Relaxed crystal structures

Cu3SbS4 (I-42m), relaxed in PBEsol:
{"group": "I-42m", "cell": {"a": 5.34, "c": 10.626}, "sites": [["Cu", "2a", 0, 0, 0], ["Cu", "4d", 0, 0.5, 0.25], ["Sb", "2b", 0, 0, 0.5], ["S", "8i", 0.2334, 0.2334, 0.1337]]}
